Relaxed structures: Pm-3m CuAu3(100) on I-4 ZnAl2Te4(100)

9 cells of CuAu3(100) on 2 of ZnAl2Te4(100), with [001] along [001]; the film is strained by +0.1% and −1.3% in the plane and +1.1% along its normal. The learned potential PET-MAD placed the film on the substrate, for up to three pairs of terminations. DFT then relaxed up to 6 Å on each side of the interface, with the rest of the substrate held and the rest of the film rigid, and the same atoms of each slab alone.

The interface (24 Al, 81 Au, 27 Cu, 48 Te and 12 Zn atoms), relaxed in r2SCAN+rVV10:
192
Lattice="0 11.8358 0 -12.012 0 0 0 0 43.2" pbc="T T F"
Te -7.456 7.337 6.926
Te -1.45 7.337 6.926
Te -10.567 10.41 7.01
Te -4.561 10.41 7.01
Al -6.044 8.815 8.432
Al -0.038 8.815 8.432
Zn -8.61 6.426 8.954
Zn -2.604 6.426 8.954
Al -9.418 11.357 9.024
Al -3.412 11.357 9.024
Te -10.584 1.603 10.032
Te -4.578 1.603 10.032
Te -7.423 4.353 10.062
Te -1.417 4.353 10.062
Te -10.53 7.556 10.262
Te -4.524 7.556 10.262
Te -7.498 10.209 10.253
Te -1.492 10.209 10.253
Zn -6.01 0.029 11.671
Zn -0.004 0.029 11.671
Al -8.997 2.972 11.663
Al -2.991 2.972 11.663
Al -12.007 5.905 11.657
Al -6.001 5.905 11.657
Te -7.575 7.488 13.071
Te -1.569 7.488 13.071
Te -10.422 10.266 13.092
Te -4.416 10.266 13.092
Te -7.44 1.57 13.248
Te -1.434 1.57 13.248
Te -10.599 4.348 13.228
Te -4.593 4.348 13.228
Al -9.009 0 14.661
Al -3.003 0 14.661
Zn -9.009 5.918 14.661
Zn -3.003 5.918 14.661
Al -6.006 8.877 14.661
Al 0 8.877 14.661
Te -10.578 1.57 16.075
Te -4.572 1.57 16.075
Te -7.419 4.348 16.095
Te -1.413 4.348 16.095
Te -7.596 10.266 16.231
Te -1.59 10.266 16.231
Te -10.443 7.488 16.251
Te -4.437 7.488 16.251
Zn -6.006 0 17.664
Zn 0 0 17.664
Al -9.009 2.959 17.664
Al -3.003 2.959 17.664
Al -6.006 5.918 17.664
Al 0 5.918 17.664
Te -7.575 7.488 19.078
Te -1.569 7.488 19.078
Te -10.422 10.266 19.098
Te -4.416 10.266 19.098
Te -10.599 4.348 19.234
Te -4.593 4.348 19.234
Te -7.44 1.57 19.254
Te -1.434 1.57 19.254
Al -6.075 8.957 20.643
Al -3.008 0.003 20.659
Zn -3.048 5.947 20.706
Zn -9.075 5.976 20.673
Al -12.008 8.864 20.651
Al -8.928 11.752 20.677
Te -10.557 1.491 21.983
Te -1.364 4.368 22.008
Te -7.312 4.488 22
Te -4.615 1.492 22.129
Te -4.616 7.529 22.267
Te -10.455 7.586 22.303
Te -7.492 10.302 22.329
Te -1.532 10.309 22.27
Al -8.786 2.865 23.411
Al -2.893 2.855 23.568
Al -0.221 6.147 23.66
Zn -11.54 11.596 23.692
Al -6.587 6.256 23.837
Zn -5.064 11.421 23.898
Au -3.418 9.34 24.283
Te -10.445 4.454 24.689
Te -4.098 5.081 24.663
Te -7.763 0.966 24.912
Te -1.595 1.127 25.127
Au -2.064 7.034 25.073
Au -7.225 7.764 25.648
Au -5.656 9.978 25.881
Cu -8.827 5.83 26.02
Au -11.525 7.2 26.042
Au -11.359 10.716 25.974
Au -7.636 3.398 26.101
Cu -4.436 7.612 26.057
Cu -3.379 11.242 26.134
Au -3.633 2.884 26.17
Cu -5.54 0.906 26.314
Au -11.854 2.919 26.32
Cu -6.064 5.463 26.259
Cu -9.553 8.88 26.295
Cu -1.604 9.231 26.292
Cu -9.839 1.04 26.437
Cu -1.65 4.922 26.496
Au -7.582 9.11 28.015
Au -5.674 3.103 28.145
Au -1.719 7.071 28.136
Au -3.655 9.097 28.066
Au -7.697 1.139 28.213
Au -3.664 1.093 28.234
Au -9.678 3.12 28.223
Au -11.669 5.121 28.223
Au -3.736 5.121 28.172
Au -9.651 7.095 28.198
Au -11.692 9.029 28.214
Au -9.624 10.938 28.217
Au -1.642 11.015 28.2
Au -11.644 1.071 28.343
Au -7.664 5.123 28.286
Au -5.658 7.134 28.298
Au -1.697 3.11 28.397
Au -5.675 11.064 28.395
Cu -9.642 1.135 30.246
Au -7.661 3.131 30.231
Au -3.735 3.123 30.234
Cu -9.667 5.128 30.197
Cu -5.668 5.123 30.235
Cu -1.686 5.137 30.234
Au -11.679 7.074 30.226
Au -7.697 7.123 30.217
Au -3.636 7.105 30.211
Cu -9.669 9.021 30.225
Cu -1.654 9.012 30.213
Au -7.71 10.966 30.24
Au -3.616 10.98 30.241
Cu -1.667 1.129 30.255
Cu -5.709 1.171 30.27
Au -11.643 3.145 30.263
Cu -5.668 9.044 30.254
Au -11.675 10.96 30.254
Au -11.675 1.151 32.242
Au -7.67 1.151 32.242
Au -3.667 1.151 32.242
Au -9.672 3.125 32.243
Au -5.668 3.125 32.243
Au -1.664 3.125 32.243
Au -11.675 5.097 32.242
Au -7.67 5.097 32.242
Au -3.667 5.097 32.242
Au -9.672 7.07 32.243
Au -5.668 7.07 32.243
Au -1.664 7.07 32.243
Au -11.675 9.042 32.242
Au -7.67 9.042 32.242
Au -3.667 9.042 32.242
Au -9.672 11.016 32.243
Au -5.668 11.016 32.243
Au -1.664 11.016 32.243
Au -11.675 3.123 34.249
Au -7.671 3.123 34.249
Au -3.667 3.123 34.249
Au -11.675 7.069 34.249
Au -7.671 7.069 34.249
Au -3.667 7.069 34.249
Au -11.675 11.014 34.249
Au -7.671 11.014 34.249
Au -3.667 11.014 34.249
Cu -9.673 1.153 34.287
Cu -5.669 1.153 34.287
Cu -1.665 1.153 34.287
Cu -9.673 5.098 34.287
Cu -5.669 5.098 34.287
Cu -1.665 5.098 34.287
Cu -9.673 9.044 34.287
Cu -5.669 9.044 34.287
Cu -1.665 9.044 34.287
Au -9.672 3.122 36.242
Au -5.668 3.122 36.242
Au -1.664 3.122 36.242
Au -9.672 7.067 36.242
Au -5.668 7.067 36.242
Au -1.664 7.067 36.242
Au -9.672 11.012 36.242
Au -5.668 11.012 36.242
Au -1.664 11.012 36.242
Au -11.674 1.149 36.257
Au -7.67 1.149 36.257
Au -3.666 1.149 36.257
Au -11.674 5.094 36.257
Au -7.67 5.094 36.257
Au -3.666 5.094 36.257
Au -11.674 9.039 36.257
Au -7.67 9.039 36.257
Au -3.666 9.039 36.257

The strained slab of Pm-3m CuAu3(100) alone (81 Au and 27 Cu atoms), relaxed in r2SCAN+rVV10:
108
Lattice="0 11.8358 0 -12.012 0 0 0 0 24" pbc="T T F"
Au -11.694 3.124 6.934
Au -7.69 3.124 6.934
Au -3.686 3.124 6.934
Au -11.694 7.069 6.934
Au -7.69 7.069 6.934
Au -3.686 7.069 6.934
Au -11.694 11.015 6.934
Au -7.69 11.015 6.934
Au -3.686 11.015 6.934
Cu -9.691 1.154 7.15
Cu -5.687 1.154 7.15
Cu -1.683 1.154 7.15
Cu -9.691 5.099 7.15
Cu -5.687 5.099 7.15
Cu -1.683 5.099 7.15
Cu -9.691 9.044 7.15
Cu -5.687 9.044 7.15
Cu -1.683 9.044 7.15
Au -11.696 1.153 9.008
Au -7.692 1.153 9.008
Au -3.688 1.153 9.008
Au -9.693 3.126 9.014
Au -5.689 3.126 9.014
Au -1.685 3.126 9.014
Au -11.696 5.098 9.008
Au -7.692 5.098 9.008
Au -3.688 5.098 9.008
Au -9.693 7.071 9.014
Au -5.689 7.071 9.014
Au -1.685 7.071 9.014
Au -11.696 9.043 9.008
Au -7.692 9.043 9.008
Au -3.688 9.043 9.008
Au -9.693 11.017 9.014
Au -5.689 11.017 9.014
Au -1.685 11.017 9.014
Cu -9.693 1.155 11.03
Cu -5.689 1.155 11.03
Cu -1.685 1.155 11.03
Au -11.695 3.126 11.046
Au -7.691 3.126 11.046
Au -3.687 3.126 11.046
Cu -9.693 5.101 11.03
Cu -5.689 5.101 11.03
Cu -1.685 5.101 11.03
Au -11.695 7.071 11.046
Au -7.691 7.071 11.046
Au -3.687 7.071 11.046
Cu -9.693 9.046 11.03
Cu -5.689 9.046 11.03
Cu -1.685 9.046 11.03
Au -11.695 11.016 11.046
Au -7.691 11.016 11.046
Au -3.687 11.016 11.046
Au -11.694 1.153 13.052
Au -7.69 1.153 13.052
Au -3.686 1.153 13.052
Au -9.692 3.126 13.053
Au -5.688 3.126 13.053
Au -1.684 3.126 13.053
Au -11.694 5.098 13.052
Au -7.69 5.098 13.052
Au -3.686 5.098 13.052
Au -9.692 7.072 13.053
Au -5.688 7.072 13.053
Au -1.684 7.072 13.053
Au -11.694 9.043 13.052
Au -7.69 9.043 13.052
Au -3.686 9.043 13.052
Au -9.692 11.017 13.053
Au -5.688 11.017 13.053
Au -1.684 11.017 13.053
Cu -9.693 1.155 15.096
Cu -5.689 1.155 15.096
Cu -1.685 1.155 15.096
Au -11.695 3.124 15.058
Au -7.691 3.124 15.058
Au -3.687 3.124 15.058
Cu -9.693 5.1 15.096
Cu -5.689 5.1 15.096
Cu -1.685 5.1 15.096
Au -11.695 7.07 15.058
Au -7.691 7.07 15.058
Au -3.687 7.07 15.058
Cu -9.693 9.045 15.096
Cu -5.689 9.045 15.096
Cu -1.685 9.045 15.096
Au -11.695 11.015 15.058
Au -7.691 11.015 15.058
Au -3.687 11.015 15.058
Au -11.694 1.15 17.066
Au -7.69 1.15 17.066
Au -3.686 1.15 17.066
Au -9.691 3.123 17.051
Au -5.688 3.123 17.051
Au -1.683 3.123 17.051
Au -11.694 5.095 17.066
Au -7.69 5.095 17.066
Au -3.686 5.095 17.066
Au -9.691 7.068 17.051
Au -5.688 7.068 17.051
Au -1.683 7.068 17.051
Au -11.694 9.04 17.066
Au -7.69 9.04 17.066
Au -3.686 9.04 17.066
Au -9.691 11.014 17.051
Au -5.688 11.014 17.051
Au -1.683 11.014 17.051

The interface (24 Al, 81 Au, 27 Cu, 48 Te and 12 Zn atoms), relaxed in r2SCAN+rVV10:
192
Lattice="0 11.8358 0 -12.012 0 0 0 0 44.8" pbc="T T F"
Te -7.456 7.337 6.932
Te -1.45 7.337 6.932
Te -10.567 10.41 7.015
Te -4.561 10.41 7.015
Al -6.044 8.815 8.437
Al -0.038 8.815 8.437
Zn -8.61 6.426 8.96
Zn -2.604 6.426 8.96
Al -9.418 11.357 9.029
Al -3.412 11.357 9.029
Te -10.584 1.603 10.037
Te -4.578 1.603 10.037
Te -7.423 4.353 10.068
Te -1.417 4.353 10.068
Te -10.53 7.556 10.268
Te -4.524 7.556 10.268
Te -7.498 10.209 10.259
Te -1.492 10.209 10.259
Zn -6.01 0.029 11.677
Zn -0.004 0.029 11.677
Al -8.997 2.972 11.668
Al -2.991 2.972 11.668
Al -12.007 5.905 11.663
Al -6.001 5.905 11.663
Te -7.575 7.488 13.077
Te -1.569 7.488 13.077
Te -10.422 10.266 13.097
Te -4.416 10.266 13.097
Te -10.599 4.348 13.233
Te -4.593 4.348 13.233
Te -7.44 1.57 13.253
Te -1.434 1.57 13.253
Al -9.009 0 14.667
Al -3.003 0 14.667
Zn -9.009 5.918 14.667
Zn -3.003 5.918 14.667
Al -6.006 8.877 14.667
Al 0 8.877 14.667
Te -10.578 1.57 16.08
Te -4.572 1.57 16.08
Te -7.419 4.348 16.1
Te -1.413 4.348 16.1
Te -7.596 10.266 16.236
Te -1.59 10.266 16.236
Te -10.443 7.488 16.256
Te -4.437 7.488 16.256
Zn -6.006 0 17.67
Zn 0 0 17.67
Al -9.009 2.959 17.67
Al -3.003 2.959 17.67
Al -6.006 5.918 17.67
Al 0 5.918 17.67
Te -7.575 7.488 19.083
Te -1.569 7.488 19.083
Te -10.422 10.266 19.103
Te -4.416 10.266 19.103
Te -10.599 4.348 19.239
Te -4.593 4.348 19.239
Te -7.44 1.57 19.259
Te -1.434 1.57 19.259
Zn -9.043 5.989 20.664
Zn -3.034 5.979 20.671
Al -6.02 8.9 20.661
Al -0.001 8.875 20.67
Al -9.004 11.803 20.681
Al -2.98 11.796 20.671
Te -4.493 1.648 21.963
Te -1.487 4.263 21.954
Te -10.464 1.604 22.121
Te -7.554 4.336 22.1
Te -10.441 7.545 22.334
Te -4.435 7.59 22.293
Te -7.617 10.223 22.294
Te -1.58 10.226 22.275
Al -11.598 5.394 23.221
Zn -6.306 0.409 23.284
Al -5.601 5.494 23.254
Zn -0.344 0.436 23.396
Al -2.938 2.885 23.754
Al -8.991 2.961 23.888
Te -4.034 4.823 25.107
Te -1.929 1.057 25.288
Te -7.36 1.537 25.304
Te -10.574 4.444 25.352
Au -8.492 0.471 27.676
Au -0.327 0.521 27.728
Au -0.415 8.448 27.697
Au -8.377 8.468 27.705
Au -4.4 8.458 27.719
Au -10.425 10.323 27.711
Au -6.389 10.398 27.748
Au -4.4 0.54 27.787
Au -10.402 2.538 27.817
Au -2.394 2.548 27.8
Au -6.366 2.564 27.779
Au -8.369 4.54 27.825
Au -4.403 4.538 27.823
Au -0.433 4.539 27.814
Au -6.4 6.528 27.767
Au -2.395 6.532 27.779
Au -10.39 6.554 27.765
Au -2.399 10.383 27.756
Cu -10.399 0.541 29.696
Cu -6.401 0.551 29.741
Cu -10.397 8.462 29.744
Cu -6.401 8.469 29.749
Cu -2.394 8.46 29.748
Au -8.401 10.454 29.744
Cu -2.386 0.548 29.771
Au -8.379 2.485 29.754
Au -4.397 2.523 29.779
Au -0.393 2.514 29.787
Cu -10.393 4.523 29.772
Cu -6.397 4.505 29.761
Cu -2.389 4.508 29.753
Au -8.404 6.519 29.78
Au -4.405 6.505 29.787
Au -0.373 6.507 29.776
Au -4.391 10.418 29.768
Au -0.399 10.438 29.753
Au -8.404 0.564 31.793
Au -4.396 0.564 31.795
Au -0.381 0.564 31.795
Au -10.393 2.539 31.782
Au -6.397 2.54 31.791
Au -2.395 2.542 31.791
Au -8.398 4.508 31.774
Au -4.394 4.516 31.79
Au -0.387 4.513 31.788
Au -10.396 6.489 31.8
Au -6.405 6.485 31.794
Au -2.386 6.485 31.785
Au -8.398 8.476 31.775
Au -4.395 8.46 31.788
Au -0.39 8.468 31.774
Au -10.402 10.432 31.77
Au -6.396 10.433 31.779
Au -2.392 10.429 31.789
Cu -10.402 0.571 33.809
Cu -6.398 0.571 33.809
Cu -2.394 0.571 33.809
Au -8.397 2.542 33.793
Au -4.393 2.542 33.793
Au -0.389 2.542 33.793
Cu -10.402 4.516 33.809
Cu -6.398 4.516 33.809
Cu -2.394 4.516 33.809
Au -8.397 6.487 33.793
Au -4.393 6.487 33.793
Au -0.389 6.487 33.793
Cu -10.402 8.462 33.809
Cu -6.398 8.462 33.809
Cu -2.394 8.462 33.809
Au -8.397 10.432 33.793
Au -4.393 10.432 33.793
Au -0.389 10.432 33.793
Au -8.398 0.569 35.831
Au -4.394 0.569 35.831
Au -0.39 0.569 35.831
Au -10.399 2.543 35.826
Au -6.394 2.543 35.826
Au -2.39 2.543 35.826
Au -8.398 4.514 35.831
Au -4.394 4.514 35.831
Au -0.39 4.514 35.831
Au -10.399 6.488 35.826
Au -6.394 6.488 35.826
Au -2.39 6.488 35.826
Au -8.398 8.46 35.831
Au -4.394 8.46 35.831
Au -0.39 8.46 35.831
Au -10.399 10.433 35.826
Au -6.394 10.433 35.826
Au -2.39 10.433 35.826
Cu -10.397 0.57 37.688
Cu -6.393 0.57 37.688
Cu -2.389 0.57 37.688
Cu -10.397 4.516 37.688
Cu -6.393 4.516 37.688
Cu -2.389 4.516 37.688
Cu -10.397 8.461 37.688
Cu -6.393 8.461 37.688
Cu -2.389 8.461 37.688
Au -8.395 2.539 37.907
Au -4.391 2.539 37.907
Au -0.387 2.539 37.907
Au -8.395 6.484 37.907
Au -4.391 6.484 37.907
Au -0.387 6.484 37.907
Au -8.395 10.43 37.907
Au -4.391 10.43 37.907
Au -0.387 10.43 37.907

The strained slab of Pm-3m CuAu3(100) alone (81 Au and 27 Cu atoms), relaxed in r2SCAN+rVV10:
108
Lattice="0 11.8358 0 -12.012 0 0 0 0 24" pbc="T T F"
Au -8.393 0.567 6.934
Au -4.389 0.567 6.934
Au -0.385 0.567 6.934
Au -10.396 2.54 6.949
Au -6.392 2.54 6.949
Au -2.388 2.54 6.949
Au -8.393 4.512 6.934
Au -4.389 4.512 6.934
Au -0.385 4.512 6.934
Au -10.396 6.485 6.949
Au -6.392 6.485 6.949
Au -2.388 6.485 6.949
Au -8.393 8.457 6.934
Au -4.389 8.457 6.934
Au -0.385 8.457 6.934
Au -10.396 10.43 6.949
Au -6.392 10.43 6.949
Au -2.388 10.43 6.949
Cu -10.398 0.571 8.903
Cu -6.394 0.571 8.903
Cu -2.39 0.571 8.903
Au -8.396 2.541 8.942
Au -4.392 2.541 8.942
Au -0.388 2.541 8.942
Cu -10.398 4.516 8.903
Cu -6.394 4.516 8.903
Cu -2.39 4.516 8.903
Au -8.396 6.486 8.942
Au -4.392 6.486 8.942
Au -0.388 6.486 8.942
Cu -10.398 8.462 8.903
Cu -6.394 8.462 8.903
Cu -2.39 8.462 8.903
Au -8.396 10.432 8.942
Au -4.392 10.432 8.942
Au -0.388 10.432 8.942
Au -8.395 0.569 10.947
Au -4.391 0.569 10.947
Au -0.387 0.569 10.947
Au -10.396 2.543 10.947
Au -6.392 2.543 10.947
Au -2.388 2.543 10.947
Au -8.395 4.514 10.947
Au -4.391 4.514 10.947
Au -0.387 4.514 10.947
Au -10.396 6.488 10.947
Au -6.392 6.488 10.947
Au -2.388 6.488 10.947
Au -8.395 8.46 10.947
Au -4.391 8.46 10.947
Au -0.387 8.46 10.947
Au -10.396 10.434 10.947
Au -6.392 10.434 10.947
Au -2.388 10.434 10.947
Cu -10.398 0.572 12.969
Cu -6.394 0.572 12.969
Cu -2.39 0.572 12.969
Au -8.393 2.542 12.953
Au -4.389 2.542 12.953
Au -0.385 2.542 12.953
Cu -10.398 4.517 12.969
Cu -6.394 4.517 12.969
Cu -2.39 4.517 12.969
Au -8.393 6.488 12.953
Au -4.389 6.488 12.953
Au -0.385 6.488 12.953
Cu -10.398 8.462 12.969
Cu -6.394 8.462 12.969
Cu -2.39 8.462 12.969
Au -8.393 10.433 12.953
Au -4.389 10.433 12.953
Au -0.385 10.433 12.953
Au -8.394 0.57 14.991
Au -4.39 0.57 14.991
Au -0.386 0.57 14.991
Au -10.394 2.543 14.986
Au -6.39 2.543 14.986
Au -2.386 2.543 14.986
Au -8.394 4.515 14.991
Au -4.39 4.515 14.991
Au -0.386 4.515 14.991
Au -10.394 6.488 14.986
Au -6.39 6.488 14.986
Au -2.386 6.488 14.986
Au -8.394 8.46 14.991
Au -4.39 8.46 14.991
Au -0.386 8.46 14.991
Au -10.394 10.434 14.986
Au -6.39 10.434 14.986
Au -2.386 10.434 14.986
Cu -10.393 0.571 16.848
Cu -6.388 0.571 16.848
Cu -2.385 0.571 16.848
Cu -10.393 4.516 16.848
Cu -6.388 4.516 16.848
Cu -2.385 4.516 16.848
Cu -10.393 8.461 16.848
Cu -6.388 8.461 16.848
Cu -2.385 8.461 16.848
Au -8.39 2.539 17.066
Au -4.386 2.539 17.066
Au -0.383 2.539 17.066
Au -8.39 6.485 17.066
Au -4.386 6.485 17.066
Au -0.383 6.485 17.066
Au -8.39 10.43 17.066
Au -4.386 10.43 17.066
Au -0.383 10.43 17.066
